Relaxed structures: Fm-3m LiF(100) on Ia-3 Sc2O3(110)

9 cells of LiF(100) on 1 of Sc2O3(110), with [01-2] along [1-1-1]; the film is strained by +1.3% and −4.5% in the plane and +1.2% along its normal. The learned potential PET-MAD placed the film on the substrate, for up to three pairs of terminations. DFT then relaxed up to 6 Å on each side of the interface, with the rest of the substrate held and the rest of the film rigid, and the same atoms of each slab alone.

The interface (81 F, 81 Li, 72 O and 48 Sc atoms), relaxed in r2SCAN+rVV10:
282
Lattice="8.5228 0 0 -2.8409 8.0354 0 0 0 51.2" pbc="T T F"
O 7.678 1.97 6.744
O 5.066 3.939 6.663
O 3.161 1.71 6.896
Sc 1.154 2.233 6.917
O 2.603 6.439 6.878
Sc 7.046 3.997 7.086
Sc 1.405 8.003 7.099
O 0.702 4.106 7.225
O -1.932 6.009 7.246
Sc 4.493 5.791 7.251
Sc 4.391 2.844 8.256
O 5.226 0.878 8.549
O 0.416 7.025 8.491
O 0.933 1.186 8.572
Sc 7.297 1.265 8.649
Sc 1.641 5.304 8.566
O 3.645 4.728 8.795
O 4.749 7.262 8.809
O 6.461 3.25 8.853
Sc -1.66 7.117 8.899
O 3.503 2.229 10.13
O 0.826 4.019 10.056
Sc 4.036 0.143 10.192
O 6.346 5.679 10.339
Sc 1.421 2.01 10.43
Sc 4.25 6.023 10.414
O 2.167 6.352 10.454
O 7.85 1.783 10.655
Sc -1.213 3.865 10.653
O -0.802 8.019 10.725
Sc 1.623 4.879 11.877
O 4.864 0.724 11.967
O 3.78 4.787 12.035
O 4.864 7.308 11.961
Sc 4.059 2.727 12.125
Sc -1.623 6.744 12.125
O 6.095 3.15 12.215
O 1.902 2.818 12.283
O -0.413 5.013 12.289
Sc 6.9 1.148 12.373
O -0.671 7.935 13.543
O 1.902 5.987 13.616
Sc 4.059 6.17 13.616
O -0.413 2.155 13.791
Sc 4.261 0 13.865
Sc -1.421 4.018 13.865
O 6.095 5.88 13.938
Sc 1.623 1.865 14.113
O 3.78 2.048 14.113
O 6.353 0.101 14.187
O 6.095 3.023 15.441
O 3.78 5.217 15.446
Sc -1.218 6.888 15.356
O -0.413 4.885 15.515
Sc 7.305 1.291 15.604
Sc 1.623 5.309 15.604
O 1.902 3.248 15.694
O 0.818 0.727 15.768
O 0.818 7.311 15.763
Sc 4.059 3.157 15.853
O 3.659 8.032 17.022
Sc 6.9 4.161 17.096
O -2.17 6.255 17.096
O 3.512 1.679 17.27
Sc 1.421 2.009 17.344
Sc 4.261 6.027 17.344
O -0.671 2.338 17.418
O 2.17 5.798 17.593
Sc 1.623 7.892 17.592
O 4.864 4.021 17.666
Sc 7.305 0.861 18.835
O 2.023 3.291 18.92
O -0.818 4.742 18.925
O 0.939 0.77 18.994
Sc 4.059 2.727 19.084
Sc -1.623 6.744 19.084
O 5.269 0.995 19.248
O 4.743 6.836 19.242
O 0.413 7.168 19.174
Sc 1.218 5.165 19.332
O 5.01 3.917 20.502
O 7.584 1.969 20.575
Sc 1.218 2.152 20.575
O 2.428 6.173 20.75
Sc 4.261 0 20.824
Sc -1.421 4.018 20.824
O 3.254 1.862 20.897
O 0.671 4.119 21.146
Sc 4.464 5.883 21.072
O -1.902 6.066 21.072
Sc 4.478 2.877 22.291
O 0.941 1.17 22.376
O 0.405 7.036 22.398
O 5.275 0.855 22.466
Sc 7.299 1.278 22.531
Sc 1.638 5.306 22.549
O 4.741 7.26 22.64
O 6.514 3.3 22.721
O 3.655 4.74 22.706
Sc -1.644 7.176 22.761
O 3.484 2.191 23.961
O 0.839 3.991 23.976
Sc 4.065 0.111 24.053
O 6.334 5.699 24.203
Sc 1.409 1.999 24.284
Sc 4.215 6.007 24.372
O 2.161 6.341 24.369
O 7.85 1.746 24.505
Sc -1.217 3.882 24.584
O 2.019 0.003 24.654
Sc 1.651 4.771 25.729
Sc 4.047 2.697 25.845
O 3.732 4.67 25.792
O 4.83 0.756 25.859
Sc -1.65 6.73 25.851
O 4.871 7.286 25.925
O 6.117 3.105 26.005
Sc 6.795 1.078 26.089
O 1.928 2.748 26.113
O -0.328 5.231 26.134
Li 5.782 4.268 27.635
F -0.366 1.388 27.705
Li 0.965 2.702 27.766
Li 4.772 7.093 27.945
F -1.892 6.697 27.983
F 1.62 4.689 28.059
Li -0.206 5.405 28.123
F 4.821 2.743 28.279
F 6.04 0.17 28.365
Li 4.252 0.911 28.374
F 4.14 5.471 28.535
F 0.632 7.239 28.495
F 2.431 1.839 28.594
Li 3.25 3.779 28.598
F -1.14 3.856 28.567
Li 2.378 6.41 28.552
Li 1.856 0.118 28.659
Li 6.73 2.146 28.667
F 1.668 0.113 30.508
Li 5.998 0.129 30.485
F 4.246 1.023 30.49
Li 2.46 1.937 30.499
F 6.742 1.932 30.496
Li 4.985 2.857 30.544
F 3.243 3.724 30.497
Li -0.994 3.79 30.455
F -0.195 5.522 30.53
Li 4.137 5.516 30.452
F 2.346 6.37 30.477
Li 0.613 7.254 30.509
F 4.89 7.323 30.516
F 0.721 2.819 30.559
Li 1.488 4.585 30.594
F 5.787 4.602 30.64
Li -1.959 6.338 30.583
Li -0.042 1.058 30.656
F 5.963 0.141 32.521
Li 4.225 1.026 32.513
F 2.483 1.92 32.524
Li 6.735 1.943 32.55
Li 0.74 2.827 32.541
F 4.997 2.806 32.544
Li 3.274 3.719 32.54
F 1.538 4.61 32.541
Li -0.207 5.496 32.545
F 4.054 5.504 32.547
Li 2.34 6.391 32.535
F 0.599 7.282 32.527
Li 4.847 7.273 32.541
Li 1.706 0.134 32.556
F -0.043 1.034 32.558
F -0.987 3.71 32.562
Li 5.796 4.599 32.552
F -1.931 6.401 32.56
F 1.695 0.137 34.55
Li 5.956 0.137 34.55
Li -0.041 1.03 34.55
F 4.22 1.03 34.55
Li 2.484 1.923 34.55
F 6.745 1.923 34.55
F 0.748 2.816 34.55
Li 5.009 2.816 34.55
Li -0.988 3.709 34.55
F 3.273 3.709 34.55
Li 1.537 4.601 34.55
F 5.798 4.601 34.55
F -0.199 5.494 34.55
Li 4.062 5.494 34.55
Li -1.935 6.387 34.55
F 2.326 6.387 34.55
Li 0.59 7.28 34.55
F 4.851 7.28 34.55
Li 1.695 0.137 36.557
F 5.956 0.137 36.557
F -0.041 1.03 36.557
Li 4.22 1.03 36.557
F 2.484 1.923 36.557
Li 6.745 1.923 36.557
Li 0.748 2.816 36.557
F 5.009 2.816 36.557
F -0.988 3.709 36.557
Li 3.273 3.709 36.557
F 1.537 4.601 36.557
Li 5.798 4.601 36.557
Li -0.199 5.494 36.557
F 4.062 5.494 36.557
F -1.935 6.387 36.557
Li 2.326 6.387 36.557
F 0.59 7.28 36.557
Li 4.851 7.28 36.557
F 1.695 0.137 38.564
Li 5.956 0.137 38.564
Li -0.041 1.03 38.564
F 4.22 1.03 38.564
Li 2.484 1.923 38.564
F 6.745 1.923 38.564
F 0.748 2.816 38.564
Li 5.009 2.816 38.564
Li -0.988 3.709 38.564
F 3.273 3.709 38.564
Li 1.537 4.601 38.564
F 5.798 4.601 38.564
F -0.199 5.494 38.564
Li 4.062 5.494 38.564
Li -1.935 6.387 38.564
F 2.326 6.387 38.564
Li 0.59 7.28 38.564
F 4.851 7.28 38.564
Li 1.695 0.137 40.571
F 5.956 0.137 40.571
F -0.041 1.03 40.571
Li 4.22 1.03 40.571
F 2.484 1.923 40.571
Li 6.745 1.923 40.571
Li 0.748 2.816 40.571
F 5.009 2.816 40.571
F -0.988 3.709 40.571
Li 3.273 3.709 40.571
F 1.537 4.601 40.571
Li 5.798 4.601 40.571
Li -0.199 5.494 40.571
F 4.062 5.494 40.571
F -1.935 6.387 40.571
Li 2.326 6.387 40.571
F 0.59 7.28 40.571
Li 4.851 7.28 40.571
F 1.698 0.138 42.58
Li 5.96 0.138 42.587
Li -0.037 1.031 42.587
F 4.223 1.03 42.58
Li 2.488 1.924 42.587
F 6.748 1.923 42.58
F 0.751 2.816 42.58
Li 5.013 2.817 42.587
Li -0.984 3.71 42.587
F 3.276 3.709 42.58
Li 1.541 4.603 42.587
F 5.801 4.602 42.58
F -0.196 5.495 42.58
Li 4.066 5.495 42.587
Li -1.931 6.388 42.587
F 2.329 6.388 42.58
Li 0.594 7.281 42.587
F 4.854 7.28 42.58
Li 1.697 0.136 44.54
Li 4.222 1.028 44.54
Li 6.748 1.921 44.54
Li 0.75 2.814 44.54
Li 3.275 3.707 44.54
Li 5.801 4.6 44.54
Li -0.197 5.492 44.54
Li 2.328 6.385 44.54
Li 4.854 7.278 44.54
F 5.96 0.138 44.621
F -0.037 1.031 44.621
F 2.488 1.924 44.621
F 5.013 2.816 44.621
F -0.984 3.709 44.621
F 1.541 4.602 44.621
F 4.066 5.495 44.621
F -1.931 6.388 44.621
F 0.594 7.28 44.621

The strained slab of Fm-3m LiF(100) alone (81 F and 81 Li atoms), relaxed in r2SCAN+rVV10:
162
Lattice="8.5228 0 0 -2.8409 8.0354 0 0 0 30.24" pbc="T T F"
Li 1.675 0.222 7.124
F 5.936 0.223 7.065
F -0.061 1.116 7.067
Li 4.2 1.115 7.124
F 2.464 2.008 7.065
Li 6.725 2.008 7.124
Li 0.728 2.901 7.124
F 4.989 2.901 7.065
F -1.008 3.794 7.065
Li 3.253 3.793 7.124
F 1.517 4.687 7.065
Li 5.778 4.686 7.124
Li -0.219 5.579 7.124
F 4.042 5.58 7.065
F -1.955 6.473 7.065
Li 2.306 6.472 7.124
F 0.57 7.365 7.065
Li 4.831 7.364 7.124
F 1.675 0.223 9.097
Li 5.936 0.223 9.086
Li -0.062 1.115 9.083
F 4.2 1.116 9.097
Li 2.463 2.008 9.086
F 6.725 2.009 9.097
F 0.727 2.901 9.097
Li 4.988 2.901 9.085
Li -1.009 3.794 9.086
F 3.253 3.794 9.097
Li 1.516 4.687 9.086
F 5.778 4.687 9.097
F -0.22 5.58 9.097
Li 4.041 5.58 9.086
Li -1.956 6.472 9.086
F 2.306 6.473 9.097
Li 0.569 7.365 9.086
F 4.831 7.365 9.097
Li 1.673 0.223 11.105
F 5.935 0.223 11.105
F -0.062 1.116 11.105
Li 4.199 1.116 11.106
F 2.463 2.009 11.104
Li 6.724 2.009 11.105
Li 0.726 2.901 11.105
F 4.988 2.902 11.105
F -1.009 3.795 11.105
Li 3.252 3.795 11.106
F 1.516 4.688 11.105
Li 5.777 4.687 11.106
Li -0.22 5.58 11.106
F 4.041 5.58 11.105
F -1.956 6.473 11.105
Li 2.305 6.473 11.106
F 0.569 7.366 11.105
Li 4.83 7.366 11.105
F 1.673 0.224 13.114
Li 5.935 0.224 13.114
Li -0.063 1.117 13.114
F 4.199 1.117 13.114
Li 2.462 2.01 13.114
F 6.724 2.01 13.114
F 0.726 2.902 13.114
Li 4.988 2.902 13.114
Li -1.01 3.795 13.114
F 3.252 3.795 13.114
Li 1.516 4.688 13.114
F 5.777 4.688 13.114
F -0.221 5.581 13.114
Li 4.041 5.581 13.114
Li -1.957 6.474 13.114
F 2.305 6.474 13.114
Li 0.569 7.367 13.114
F 4.83 7.367 13.114
Li 1.673 0.224 15.121
F 5.935 0.224 15.121
F -0.063 1.117 15.121
Li 4.199 1.117 15.121
F 2.462 2.01 15.121
Li 6.724 2.01 15.121
Li 0.726 2.902 15.121
F 4.988 2.902 15.121
F -1.01 3.795 15.121
Li 3.252 3.795 15.121
F 1.516 4.688 15.121
Li 5.777 4.688 15.121
Li -0.221 5.581 15.121
F 4.041 5.581 15.121
F -1.957 6.474 15.121
Li 2.305 6.474 15.121
F 0.569 7.367 15.121
Li 4.83 7.367 15.121
F 1.673 0.224 17.128
Li 5.935 0.224 17.128
Li -0.063 1.117 17.128
F 4.199 1.117 17.128
Li 2.462 2.01 17.128
F 6.724 2.01 17.128
F 0.726 2.902 17.128
Li 4.988 2.902 17.128
Li -1.01 3.795 17.128
F 3.252 3.795 17.128
Li 1.516 4.688 17.128
F 5.777 4.688 17.128
F -0.221 5.581 17.128
Li 4.041 5.581 17.128
Li -1.957 6.474 17.128
F 2.305 6.474 17.128
Li 0.569 7.367 17.128
F 4.83 7.367 17.128
Li 1.673 0.224 19.136
F 5.935 0.224 19.136
F -0.063 1.117 19.136
Li 4.199 1.117 19.136
F 2.462 2.01 19.136
Li 6.724 2.01 19.136
Li 0.726 2.902 19.136
F 4.988 2.902 19.136
F -1.01 3.795 19.136
Li 3.252 3.795 19.136
F 1.516 4.688 19.136
Li 5.777 4.688 19.136
Li -0.221 5.581 19.136
F 4.041 5.581 19.136
F -1.957 6.474 19.136
Li 2.305 6.474 19.136
F 0.569 7.367 19.136
Li 4.83 7.367 19.136
F 1.676 0.224 21.145
F 4.202 1.117 21.145
F 6.727 2.01 21.145
F 0.729 2.903 21.145
F 3.255 3.796 21.145
F 5.78 4.688 21.145
F -0.218 5.581 21.145
F 2.308 6.474 21.145
F 4.833 7.367 21.145
Li 5.939 0.225 21.151
Li -0.059 1.118 21.151
Li 2.466 2.01 21.151
Li 4.992 2.903 21.151
Li -1.006 3.796 21.151
Li 1.519 4.689 21.151
Li 4.045 5.582 21.151
Li -1.953 6.475 21.151
Li 0.573 7.367 21.151
Li 1.676 0.222 23.104
Li 4.201 1.115 23.104
Li 6.726 2.008 23.104
Li 0.729 2.901 23.104
Li 3.254 3.793 23.104
Li 5.779 4.686 23.104
Li -0.218 5.579 23.104
Li 2.307 6.472 23.104
Li 4.832 7.365 23.104
F 5.939 0.224 23.186
F -0.059 1.117 23.186
F 2.466 2.01 23.186
F 4.992 2.903 23.186
F -1.006 3.796 23.186
F 1.52 4.689 23.186
F 4.045 5.581 23.186
F -1.953 6.474 23.186
F 0.573 7.367 23.186

The interface (81 F, 81 Li, 72 O and 48 Sc atoms), relaxed in r2SCAN+rVV10:
282
Lattice="8.5228 0 0 -2.8409 8.0354 0 0 0 51.2" pbc="T T F"
O 5.252 0.991 6.845
O 0.885 1.275 6.761
O 0.315 6.831 6.755
Sc 4.626 2.942 6.877
O 3.568 4.7 6.918
Sc 1.642 5.369 7.038
Sc 7.327 1.28 7.061
O 6.525 3.292 7.074
O 4.826 7.355 7.117
Sc -1.615 7.319 7.205
O 0.819 4.048 8.241
Sc 4.08 0.155 8.259
O 3.53 2.274 8.399
O 6.374 5.714 8.549
Sc 4.32 6.022 8.499
Sc 1.431 2.044 8.564
O 2.201 6.366 8.667
O 2.016 0.049 8.919
O -0.637 1.825 8.929
Sc -1.215 3.912 8.86
Sc 1.647 4.875 10.131
O 4.854 0.717 10.161
O 3.778 4.79 10.248
O 4.861 7.302 10.178
Sc -1.639 6.75 10.349
Sc 4.061 2.735 10.374
O 6.09 3.157 10.432
O 1.902 2.85 10.507
O -0.4 5.02 10.507
Sc 6.887 1.134 10.599
O -0.671 7.935 11.743
O 1.902 5.987 11.817
Sc 4.059 6.17 11.817
O -0.413 2.155 11.992
Sc 4.261 0 12.065
Sc -1.421 4.018 12.065
O 6.095 5.88 12.139
Sc 1.623 1.865 12.314
O 3.78 2.048 12.314
O 6.353 0.101 12.388
O 6.095 3.023 13.641
O 3.78 5.217 13.647
Sc -1.218 6.888 13.557
O -0.413 4.885 13.715
Sc 7.305 1.291 13.805
Sc 1.623 5.309 13.805
O 1.902 3.248 13.895
O 0.818 0.727 13.969
O 0.818 7.311 13.963
Sc 4.059 3.157 14.053
O 3.659 8.032 15.223
Sc 6.9 4.161 15.297
O -2.17 6.255 15.297
O 3.512 1.679 15.471
Sc 1.421 2.009 15.545
Sc 4.261 6.027 15.545
O -0.671 2.338 15.619
O 2.17 5.798 15.793
Sc 1.623 7.892 15.793
O 4.864 4.021 15.867
Sc 7.305 0.861 17.036
O 2.023 3.291 17.121
O -0.818 4.742 17.126
O 0.939 0.77 17.195
Sc 4.059 2.727 17.285
Sc -1.623 6.744 17.285
O 5.269 0.995 17.448
O 4.743 6.836 17.443
O 0.413 7.168 17.375
Sc 1.218 5.165 17.533
O 5.01 3.917 18.702
O 7.584 1.969 18.776
Sc 1.218 2.152 18.776
Sc 4.261 0 19.024
Sc -1.421 4.018 19.024
O 2.428 6.173 18.951
O 3.254 1.862 19.098
O 0.671 4.119 19.346
Sc 4.464 5.883 19.273
O -1.902 6.066 19.273
Sc 4.464 2.87 20.516
O 0.939 1.2 20.606
O 0.413 7.04 20.6
O 5.269 0.867 20.674
Sc 7.305 1.291 20.764
Sc 1.623 5.309 20.764
O 6.5 3.294 20.922
O 3.659 4.745 20.928
O 4.743 7.266 20.854
Sc -1.623 7.174 21.012
Sc 4.048 0.151 22.236
O 3.509 2.232 22.227
O 0.798 4.032 22.157
O 6.356 5.696 22.44
Sc 1.419 2.012 22.461
Sc 4.271 6.027 22.485
O 2.181 6.373 22.55
Sc -1.198 3.866 22.707
O 7.855 1.78 22.752
O -0.836 8.03 22.836
O 4.873 0.758 24.042
Sc 1.673 4.915 23.988
O 3.793 4.798 24.095
O 4.879 7.319 24.126
Sc 4.055 2.76 24.239
O 1.907 2.834 24.308
O 6.132 3.129 24.345
Sc -1.632 6.714 24.309
O -0.395 5.012 24.409
Sc 6.945 1.168 24.594
O 1.971 6.045 25.624
O -0.667 7.896 25.645
Sc 4.041 6.268 25.679
Sc -1.364 4.01 25.812
Sc 1.452 8.027 25.808
O -0.323 2.218 25.937
Sc 1.662 1.728 25.97
O 5.933 5.587 26.02
O 3.656 2.083 26.144
O 6.255 0.127 26.248
F -1.247 3.963 27.984
Li 5.846 5.359 28.045
F 1.579 1.283 28.115
Li 3.312 2.586 28.061
F 1.565 3.899 28.208
F 4.353 6.53 28.173
Li 3.132 8.004 28.206
Li 0.085 2.569 28.284
F 4.509 3.936 28.358
Li 2.908 5.236 28.409
Li 0.207 5.337 28.384
F 1.533 6.658 28.36
Li -2.713 7.924 28.354
F 4.466 1.163 28.484
F 7.301 1.266 28.549
Li 5.834 2.502 28.455
F -1.263 6.628 28.463
Li 0.104 7.93 28.536
Li 1.602 3.89 30.324
Li 4.44 3.929 30.32
F 0.169 5.241 30.344
F 2.993 5.254 30.341
Li 4.441 1.234 30.396
Li 7.275 1.231 30.414
Li 1.585 1.279 30.428
F 0.177 2.611 30.357
F 3.009 2.579 30.368
F 5.872 2.607 30.398
F 5.85 5.259 30.399
Li -1.285 6.582 30.38
Li 1.603 6.628 30.367
Li 4.43 6.585 30.39
F -2.664 7.943 30.378
F 3.033 7.915 30.431
F 0.137 7.951 30.424
Li -1.263 3.942 30.472
F 1.584 1.249 32.401
F 4.433 1.244 32.4
F 7.281 1.25 32.404
Li 0.176 2.589 32.407
Li 3.017 2.59 32.38
Li 5.842 2.583 32.403
F -1.244 3.925 32.406
F 1.591 3.923 32.389
F 4.428 3.924 32.395
Li 0.182 5.264 32.396
Li 3.006 5.254 32.39
Li 5.84 5.26 32.399
F -1.25 6.595 32.401
F 1.587 6.595 32.392
F 4.432 6.595 32.402
Li -2.671 7.934 32.4
Li 0.164 7.937 32.403
Li 3.012 7.934 32.395
Li 1.591 1.243 34.409
Li 4.432 1.243 34.409
Li 7.273 1.243 34.409
F 0.171 2.582 34.409
F 3.012 2.582 34.409
F 5.853 2.582 34.409
Li -1.25 3.921 34.409
Li 1.591 3.921 34.409
Li 4.432 3.921 34.409
F 0.171 5.261 34.409
F 3.012 5.261 34.409
F 5.853 5.261 34.409
Li -1.25 6.6 34.409
Li 1.591 6.6 34.409
Li 4.432 6.6 34.409
F -2.67 7.939 34.409
F 0.171 7.939 34.409
F 3.012 7.939 34.409
F 1.591 1.243 36.416
F 4.432 1.243 36.416
F 7.273 1.243 36.416
Li 0.171 2.582 36.416
Li 3.012 2.582 36.416
Li 5.853 2.582 36.416
F -1.25 3.921 36.416
F 1.591 3.921 36.416
F 4.432 3.921 36.416
Li 0.171 5.261 36.416
Li 3.012 5.261 36.416
Li 5.853 5.261 36.416
F -1.25 6.6 36.416
F 1.591 6.6 36.416
F 4.432 6.6 36.416
Li -2.67 7.939 36.416
Li 0.171 7.939 36.416
Li 3.012 7.939 36.416
Li 1.591 1.243 38.423
Li 4.432 1.243 38.423
Li 7.273 1.243 38.423
F 0.171 2.582 38.423
F 3.012 2.582 38.423
F 5.853 2.582 38.423
Li -1.25 3.921 38.423
Li 1.591 3.921 38.423
Li 4.432 3.921 38.423
F 0.171 5.261 38.423
F 3.012 5.261 38.423
F 5.853 5.261 38.423
Li -1.25 6.6 38.423
Li 1.591 6.6 38.423
Li 4.432 6.6 38.423
F -2.67 7.939 38.423
F 0.171 7.939 38.423
F 3.012 7.939 38.423
F 1.591 1.243 40.43
F 4.432 1.243 40.43
F 7.273 1.243 40.43
Li 0.171 2.582 40.43
Li 3.012 2.582 40.43
Li 5.853 2.582 40.43
F -1.25 3.921 40.43
F 1.591 3.921 40.43
F 4.432 3.921 40.43
Li 0.171 5.261 40.43
Li 3.012 5.261 40.43
Li 5.853 5.261 40.43
F -1.25 6.6 40.43
F 1.591 6.6 40.43
F 4.432 6.6 40.43
Li -2.67 7.939 40.43
Li 0.171 7.939 40.43
Li 3.012 7.939 40.43
Li 1.591 1.247 42.446
Li 4.432 1.247 42.446
Li 7.273 1.247 42.446
F 0.17 2.585 42.44
F 3.011 2.585 42.44
F 5.852 2.585 42.44
Li -1.25 3.925 42.446
Li 1.591 3.925 42.446
Li 4.432 3.925 42.446
F 0.17 5.264 42.44
F 3.011 5.264 42.44
F 5.852 5.264 42.44
Li -1.25 6.604 42.446
Li 1.591 6.604 42.446
Li 4.432 6.604 42.446
F -2.671 7.942 42.44
F 0.17 7.942 42.44
F 3.011 7.942 42.44
Li 0.168 2.584 44.399
Li 3.009 2.584 44.399
Li 5.85 2.584 44.399
Li 0.168 5.262 44.399
Li 3.009 5.262 44.399
Li 5.85 5.262 44.399
Li -2.673 7.941 44.399
Li 0.168 7.941 44.399
Li 3.009 7.941 44.399
F 1.59 1.247 44.481
F 4.431 1.247 44.481
F 7.272 1.247 44.481
F -1.251 3.925 44.481
F 1.59 3.925 44.481
F 4.431 3.925 44.481
F -1.251 6.604 44.481
F 1.59 6.604 44.481
F 4.431 6.604 44.481
